Computed properties of Mg2AsCl (P3m1)

The formula and the starting structure were drawn at random, so another structure may well be more stable.

Method
We optimised the atoms and lattice with plane-wave PBEsol in VASP, keeping the symmetry. We then ran G0W0@LDA (ABINIT) on the result. For comparison we relaxed it with the machine-learned potential MACE-MPA-0+D3(BJ).

Computing times, on virtual CPUs of a shared server
Method | k-points | One run
PBEsol (VASP) | 8×8×5 | not given
r2SCAN+D3(BJ) (VASP) | 8×8×5 | not given
HSE06@PBE (GPAW) | 5×5×3 | 66 s on 2 CPUs
G0W0@LDA (ABINIT) | 4×4×2 | not given
MACE-MPA-0+D3(BJ) | n/a | under 1 s on 1 CPU
One run is the wall time to compute the 4-atom cell from scratch, at fixed geometry with those k-points, plus any analysis of its bands, orbitals and charges, which differs between methods.

The G0W0@LDA gap is rough, as its k-mesh is coarse.

Structure
data_Mg2AsCl
_symmetry_space_group_name_H-M 'P3m1'
_symmetry_Int_Tables_number 156
_cell_length_a 4.032
_cell_length_b 4.032
_cell_length_c 6.495
_cell_angle_alpha 90
_cell_angle_beta 90
_cell_angle_gamma 120
loop_
_atom_site_label
_atom_site_fract_x
_atom_site_fract_y
_atom_site_fract_z
Mg1 0.6667 0.3333 0.2549
Mg2 0 0 0.6305
Cl1 0 0 0.0054
As1 0.3333 0.6667 0.4577

Stability
At 0 K, PBEsol finds no imaginary vibration at the zone centre.

Properties
Band gap (eV): PBEsol gives 1.17, G0W0@LDA gives 1.97
Formation energy (eV/atom): PBEsol gives −1.023, MACE-MPA-0+D3(BJ) gives −1.094
Volume per atom (Å³): PBEsol gives 22.86, MACE-MPA-0+D3(BJ) gives 22.74
Bulk modulus (GPa): PBEsol gives 46, MACE-MPA-0+D3(BJ) gives 51
Harmonic-mean electron mass (m_e): PBEsol gives 0.192
Shear modulus (GPa): PBEsol gives 12, MACE-MPA-0+D3(BJ) gives 14

In PBEsol the gap is direct; the valence edge is mainly As p; the conduction edge is mainly As s, Mg s and Cl s. Local-orbital PBE+D3 in the program CP2K has no result, as it failed a test of convergence.